Relaxed structures: amorphous Si oxynitride with 87% N

A learned potential made each cell by melting and quenching, and DFT then relaxed it at 0 K.

A cell of the glass, with its volume free (N52O8Si43), relaxed in r2SCAN+rVV10:
103
Lattice="10.2914 0 0 0 10.2914 0 0 0 10.2914" pbc="T T T"
N 3.403 2.6 0.032
Si 7.788 7.836 0.071
N 3.528 7.856 0.067
N 9.838 0.16 0.153
Si 2.062 6.897 0.193
Si 2.113 3.743 0.311
Si 6.177 5.512 0.287
N 8.611 2.864 0.742
N 4.695 0.028 1.106
Si 7.344 1.726 1.07
N 7.169 6.609 1.134
Si 4.289 1.703 1.286
Si 3.582 9.034 1.323
O 5.267 4.861 1.403
N 8.721 8.49 1.432
N 5.854 2.394 1.489
N 1.953 9.653 1.455
O 9.74 5.08 1.63
Si 9.25 10.114 1.829
N 1.799 6.646 1.882
N 1.977 4.013 1.994
Si 8.893 3.76 2.166
N 7.861 0.716 2.345
Si 0.886 5.312 2.405
Si 5.81 3.779 2.484
Si 7.811 7.469 2.519
N 3.542 1.909 2.749
N 3.916 8.179 2.795
N 7.42 3.935 3.093
O 9.904 3.021 3.182
Si 1.544 9.749 3.178
N 10.285 0.146 3.276
Si 2.965 3.402 3.267
Si 2.589 7.175 3.317
N 6.782 8.544 3.319
N 4.589 4.028 3.656
O 8.701 6.767 3.679
Si 7.099 10.238 3.668
Si 5.175 8.659 3.845
N 5.404 0.108 4.044
N 1.426 8.213 4.05
O 2.686 0.125 4.133
N 0.574 5.318 4.094
Si 4.014 1.079 4.201
N 3.083 5.958 4.417
N 1.955 3.105 4.647
Si 0.215 3.585 4.615
Si 4.673 5.355 4.713
Si 7.392 4.296 4.819
N 6.357 5.711 4.758
Si 9.594 6.136 4.886
N 8.195 0.138 5.032
Si 9.872 0.612 4.996
N 4.933 7.803 5.314
N 8.978 4.587 5.45
N 4.237 2.161 5.58
N 9.95 2.248 5.67
Si 0.983 8.28 5.713
N 7.127 3.005 6.001
Si 2.609 5.759 6.121
Si 6.324 6.892 6.058
N 0.708 9.989 6.087
Si 2.675 2.913 6.187
N 9.886 7.32 6.166
N 7.369 8.144 6.429
Si 5.695 2.204 6.548
N 4.27 5.344 6.47
Si 3.715 8.184 6.473
Si 7.51 9.865 6.489
N 2.225 7.374 6.589
N 3.36 9.855 6.596
Si 8.795 2.988 6.751
N 6.135 0.503 6.855
N 1.794 4.441 6.909
Si 1.931 0.265 7.257
N 6.774 5.643 7.295
Si 8.774 7.981 7.416
Si 4.786 9.981 7.535
N 2.47 1.896 7.564
Si 5.27 4.899 7.83
N 4.782 8.239 7.796
N 8.682 9.668 7.809
N 5.057 3.137 7.961
N 9.422 4.473 8.215
N 8.841 2.041 8.303
Si 0.984 4.545 8.459
Si 8.032 5.525 8.47
Si 3.829 2.101 8.73
O 1.605 10.063 8.787
N 4.564 0.556 8.939
N 8.531 7.117 8.909
Si 8.69 0.504 9.09
N 5.07 5.876 9.294
Si 4.864 7.572 9.329
Si 9.415 3.113 9.508
N 0.81 3.21 9.606
O 7.292 4.691 9.679
N 1.96 5.358 9.698
O 0.895 7.927 9.946
N 6.233 8.542 9.88
N 7.209 0.729 9.99
Si 5.75 10.171 10.046
Si 1.017 9.555 10.218

A cell of the glass, with its volume free (N52O8Si43), relaxed in r2SCAN+rVV10:
103
Lattice="10.3869 0 0 0 10.3869 0 0 0 10.3869" pbc="T T T"
N 10.028 2.457 0.039
Si 6.442 0.435 0.072
N 4.466 4.007 0.121
N 0.051 5.973 0.129
Si 1.31 3.187 0.18
Si 7.494 5.604 0.203
N 5.469 8.454 0.282
N 4.861 0.986 0.453
N 2.594 1.999 0.548
N 3.313 6.593 0.568
Si 8.404 2.665 0.66
Si 4.696 5.594 0.676
N 2.765 9.463 0.749
Si 1.038 9.283 0.902
Si 4.215 2.54 0.963
N 7.556 9.849 1.024
N 7.542 4.139 1.067
N 8.122 7.017 1.069
Si 3.86 8.177 1.09
Si 6.92 8.298 1.345
O 1.185 4.05 1.647
Si 9.796 6.622 1.599
N 0.922 7.655 1.685
Si 8.78 0.1 2.016
N 0.076 10.143 2.003
N 8.419 1.765 2.114
Si 6.27 4.116 2.244
N 5.502 5.682 2.237
N 4.988 2.97 2.42
N 3.727 7.785 2.85
N 6.347 8.323 2.982
Si 0.798 4.59 3.119
N 9.69 5.609 3.087
Si 2.007 7.373 3.096
Si 5.253 7.007 3.382
O 7.093 3.592 3.524
Si 7.593 2.017 3.552
N 8.605 9.781 3.618
Si 0.005 9.734 3.715
N 6.237 0.932 3.835
N 1.961 5.749 3.799
Si 4.935 2.149 3.949
Si 6.87 9.661 4.018
N 3.271 1.855 4.142
N 0.872 3.288 4.207
N 1.161 8.483 4.151
N 0.668 0.607 4.648
Si 9.042 5.824 4.811
N 8.597 1.98 4.851
Si 10.268 2.102 5.009
N 5.762 6.392 4.984
Si 2.348 0.724 5.075
Si 2.36 3.118 5.156
N 5.261 3.29 5.339
N 8.339 7.319 5.51
O 6.391 9.11 5.501
N 7.967 4.637 5.573
Si 6.216 4.78 5.571
Si 1.7 5.827 5.558
N 0.05 6.174 5.751
Si 1.779 8.577 5.755
N 3.001 9.749 5.817
Si 6.712 7.575 5.979
Si 8.32 3.037 6.193
N 2.583 7.133 6.214
N 2.16 1.865 6.312
N 2.07 4.359 6.352
N 9.97 2.861 6.549
Si 9.692 7.502 6.578
O 4.895 0.881 6.696
N 0.444 8.837 6.795
Si 5.342 2.469 6.913
N 7.073 2.299 7.211
O 6.082 4.771 7.23
Si 3.911 10.069 7.252
Si 0.755 3.667 7.42
N 6.492 7.406 7.716
Si 3.168 7.215 7.844
Si 2.69 1.901 7.909
N 4.053 2.957 8.021
O 0.026 4.921 8.049
N 4.255 8.578 7.973
O 9.148 0.829 8.201
N 4.043 5.832 8.278
Si 5.77 5.962 8.282
N 9.487 7.463 8.304
Si 7.558 1.16 8.404
Si 0.483 8.523 8.515
N 3.078 0.411 8.578
N 1.216 2.385 8.633
Si 5.776 8.631 8.801
N 6.523 10.168 8.811
N 1.793 7.412 8.906
Si 3.634 4.306 8.989
Si 9.652 5.928 9.006
Si 10.36 1.193 9.234
O 8.223 5.226 9.189
N 2.056 4.529 9.63
N 0.43 9.848 9.692
N 7.395 1.794 9.986
N 5.984 5.972 9.966
Si 1.79 6.177 10.168
Si 3.283 0.506 10.307

A cell of the glass, with its volume free (N52O8Si43), relaxed in r2SCAN+rVV10:
103
Lattice="10.6638 0 0 0 10.6638 0 0 0 10.6638" pbc="T T T"
Si 4.121 2.29 0.083
Si 4.898 5.124 0.252
O 8.628 9.74 0.361
N 2.33 1.914 0.558
Si 4.086 8.17 0.612
Si 9.375 2.725 0.784
N 4.001 6.438 0.807
N 7.85 3.465 0.892
N 0.184 3.665 0.914
O 1.361 6.213 1.063
Si 0.312 7.422 1.181
N 9.273 7.232 1.331
Si 1.603 3.054 1.627
Si 6.13 8.98 1.616
Si 8.338 10.606 1.701
N 6.645 0.004 1.763
N 9.338 1.367 1.845
O 5.501 4.399 1.793
Si 2.724 5.914 1.885
N 4.475 2.029 1.982
N 2.799 4.215 2.196
N 4.492 8.839 2.171
Si 7.042 3.736 2.368
N 7.042 7.903 2.565
Si 5.678 1.068 2.726
Si 4.288 3.545 2.731
N 0.409 8.2 2.733
Si 9.27 8.07 2.848
N 8.896 9.758 3.096
Si 10.204 1.597 3.239
N 0.832 2.603 3.183
N 2.748 6.825 3.335
N 7.411 5.001 3.402
N 6.753 2.294 3.451
Si 7.297 6.739 3.723
Si 4.297 9.282 3.808
Si 1.665 8.136 3.857
N 5.078 0.114 4.031
N 2.618 9.543 4.14
N 4.828 4.011 4.344
N 8.921 7.157 4.287
O 2.711 1.642 4.566
Si 8.659 10.351 4.636
N 9.713 1.072 4.707
Si 1.635 2.894 4.693
Si 6.373 4.747 4.749
N 2.279 4.438 4.906
Si 2.546 6.125 4.888
Si 2.441 0.179 5.25
N 6.366 6.402 5.177
Si 6.569 2.064 5.26
N 1.4 7.301 5.372
N 5.042 8.768 5.447
N 7.306 0.411 5.464
Si 3.809 4.315 5.728
Si 5.557 10.449 5.712
N 6.981 3.611 5.858
Si 9.217 7.659 5.856
N 3.886 6.056 6.022
N 8.854 9.278 5.986
N 0.925 10.501 6.102
Si 10.549 1.19 6.243
N 0.854 2.609 6.174
Si 5.241 7.211 6.255
N 5.374 1.438 6.357
N 3.272 0.156 6.808
N 3.429 3.275 7.018
Si 1.08 7.012 7.046
N 9.994 6.963 7.131
Si 8.028 10.423 7.076
N 9.453 3.64 7.314
Si 7.771 3.997 7.287
N 9.287 0.907 7.43
Si 4.047 1.654 7.439
Si 1.7 3.68 7.356
N 1.1 5.306 7.407
Si 1.86 10.038 7.49
N 7.974 5.584 7.708
Si 9.882 5.308 7.785
N 5.766 7.344 7.952
N 1.733 8.357 7.967
N 6.728 10.001 7.978
Si 9.007 2.313 8.357
N 7.383 2.884 8.553
Si 6.966 6.334 8.799
N 1.377 2.98 8.881
Si 6.381 8.689 8.986
N 1.437 10.612 9.07
N 3.747 1.521 9.151
O 10.149 5.119 9.432
N 7.791 7.716 9.484
Si 2.066 1.498 9.58
Si 1.446 8.939 9.601
Si 0.179 3.7 9.847
N 9.706 2.343 9.858
N 6.267 5.123 9.905
Si 6.841 3.43 10.062
N 0.097 8.254 10.333
O 5.777 2.322 10.513
O 3.899 3.947 10.466
Si 9.011 8.183 10.566
N 5.558 8.719 10.568
O 2.675 8.668 10.655

A cell of the glass, with its volume free (N50O7Si41), relaxed in r2SCAN+rVV10:
98
Lattice="10.334 0 0 0 10.334 0 0 0 10.334" pbc="T T T"
N 6.245 0.923 0.142
O 5.258 6.697 0.534
Si 3.049 10.229 0.521
N 0.915 6.444 0.66
Si 2.454 5.693 0.941
Si 0.297 0.356 0.979
N 4.44 9.267 0.968
N 1.596 9.513 1.013
N 7.252 3.6 1.108
O 9.332 9.674 1.088
N 3.157 4.117 1.173
Si 5.207 0.4 1.378
N 3.682 1.303 1.424
Si 4.52 7.687 1.608
Si 1.39 7.876 1.551
N 2.938 7.087 1.798
Si 3.486 2.799 2.323
N 0.153 1.312 2.435
N 7.838 7.784 2.449
Si 9.145 8.791 2.479
Si 7.658 3.831 2.713
O 5.972 0.238 2.78
N 9.159 4.508 2.836
N 0.316 7.993 2.853
N 5.145 7.487 3.194
N 2.103 3.114 3.315
O 6.477 4.828 3.332
N 4.923 2.722 3.458
Si 9.168 1.262 3.608
Si 1.369 1.624 3.647
N 7.691 2.213 3.584
Si 6.729 7.85 3.599
Si 6.112 1.471 3.82
N 8.992 9.92 3.815
N 3.707 5.115 4.147
Si 5.213 4.277 4.19
Si 9.636 4.934 4.313
N 0.891 5.592 4.339
Si 3.984 6.818 4.271
Si 0.919 7.342 4.325
N 2.421 0.625 4.378
Si 2.128 4.391 4.463
N 2.574 7.762 4.486
O 10.295 1.962 4.808
N 7.158 8.353 5.164
Si 8.892 8.932 5.218
N 5.91 0.676 5.327
N 10.223 7.901 5.599
N 8.851 4.564 5.723
N 5.915 4.567 5.784
Si 2.908 0.794 5.94
N 4.602 7.108 5.873
N 1.794 3.599 5.998
Si 7.434 3.881 6.089
Si 3.128 8.066 6.066
Si 6.754 9.751 6.118
Si 0.614 2.372 6.374
N 8.456 10.06 6.426
N 3.513 9.634 6.538
N 4.02 2.144 6.641
Si 5.606 1.573 6.785
Si 5.267 5.798 6.83
N 7.161 2.401 6.86
N 1.559 1.106 6.984
N 2.043 7.306 7.13
Si 3.043 3.514 7.216
N 3.801 5.08 7.419
Si 0.328 7.595 7.418
N 9.939 2.612 7.719
N 5.8 10.261 7.78
N 8.902 7.819 7.877
Si 9.126 9.526 7.933
Si 8.378 2.022 8.091
Si 4.12 9.505 8.107
N 6.304 6.268 8.177
Si 3.025 6.452 8.197
N 0.461 9.263 8.169
O 0.446 6.154 8.367
Si 1.448 0.273 8.495
N 4.109 7.826 8.623
N 8.338 0.419 8.834
N 2.255 3.296 8.774
Si 7.798 7.007 8.795
N 3.061 0.031 9.131
Si 0.618 2.851 9.207
N 7.751 3.051 9.215
Si 6.847 10.116 9.335
Si 5.529 7.3 9.377
N 4.987 3.219 9.525
N 6.835 8.405 9.511
O 3.034 5.633 9.68
Si 3.528 3.815 9.842
Si 10.23 5.74 9.837
N 0.707 1.221 9.855
N 8.511 5.881 9.879
Si 6.39 2.7 10.203
N 10.176 4.029 10.158
Si 8.417 4.171 10.283

A cell of the glass, with its volume free (N52O8Si43), relaxed in r2SCAN+rVV10:
103
Lattice="10.3413 0 0 0 10.3413 0 0 0 10.3413" pbc="T T T"
N 6.056 1.031 0.141
N 8.086 2.447 0.135
N 1.511 5.957 0.054
N 2.994 2.393 0.539
Si 9.398 3.516 0.558
N 3.964 7.362 0.618
Si 5.176 9.996 0.599
N 1.216 0.676 0.66
Si 6.41 2.592 0.676
N 8.648 5.119 0.74
Si 5.324 6.27 0.672
N 8.919 9.777 0.69
N 4.07 4.962 0.965
Si 2.823 6.188 1.175
O 6.261 8.98 1.294
Si 0.131 9.944 1.425
N 0.716 8.291 1.497
Si 2.633 1.164 1.615
Si 7.772 9.013 1.822
N 3.958 10.337 1.795
N 10.044 3.244 2.13
N 6.145 5.799 2.094
N 5.848 3.036 2.195
Si 7.901 5.747 2.162
N 8.236 7.412 2.206
Si 5.117 4.513 2.66
N 2.339 6.5 2.797
N 10.18 0.273 2.986
Si 9.582 1.879 3.063
Si 1.194 7.8 3.089
N 7.926 1.724 3.206
N 2.306 1.246 3.271
O 3.619 4.217 3.284
Si 3.385 10.208 3.44
N 8.486 4.922 3.575
N 7.737 9.389 3.599
Si 6.596 2.711 3.69
Si 10.091 4.136 3.655
Si 8.442 7.846 3.839
N 2.046 9.106 3.817
Si 2.614 5.277 3.968
Si 1.143 0.239 4.101
N 10.107 7.484 4.103
Si 7.592 0.529 4.435
N 5.927 4.302 4.379
N 1.068 4.856 4.447
N 10.073 2.648 4.503
N 6.198 1.486 4.776
O 7.244 6.982 4.816
N 3.962 0.265 4.958
Si 7.702 5.023 5.162
N 3.356 5.3 5.637
N 4.424 7.847 5.564
N 0.686 0.522 5.76
Si 4.854 4.366 5.848
Si 10.204 7.052 5.779
Si 5.002 1.295 5.899
O 7.604 3.498 5.875
Si 5.981 7.23 5.913
N 8.352 0.618 5.999
Si 0.445 2.267 5.985
N 9.136 5.627 6.08
Si 4.054 9.434 6.136
Si 1.653 4.915 6.186
N 1.483 6.772 6.179
N 1.846 3.131 6.331
O 9.409 8.439 6.28
N 4.476 2.787 6.601
N 5.89 5.577 6.636
Si 3.049 7.262 6.64
Si 9.717 10.025 6.574
Si 8.116 2.204 6.74
N 2.696 9.024 7.037
N 5.289 10.336 6.973
N 9.636 2.813 7.18
Si 9.542 4.564 7.4
N 6.437 7.88 7.428
Si 2.928 2.645 7.528
N 0.77 5.047 7.761
O 7.141 2.016 8.012
Si 5.639 6.503 8.142
N 3.915 6.838 8.194
Si 6.045 9.394 8.159
Si 1.697 9.822 8.218
N 10.23 9.945 8.25
N 2.226 1.223 8.399
O 8.452 4.942 8.54
N 2.982 3.893 8.803
N 7.566 9.908 8.792
Si 1.426 4.623 9.232
Si 9.012 9.188 9.331
Si 7.407 1.192 9.412
Si 3.574 8.05 9.428
N 1.89 8.533 9.405
N 4.808 9.26 9.408
N 9.372 7.466 9.547
Si 8.242 6.065 9.694
N 6.437 6.328 9.676
Si 1.58 1.938 9.895
N 0.484 3.31 9.89
O 5.529 3.475 9.928
Si 3.936 3.621 10.218
Si 0.721 7.514 10.257
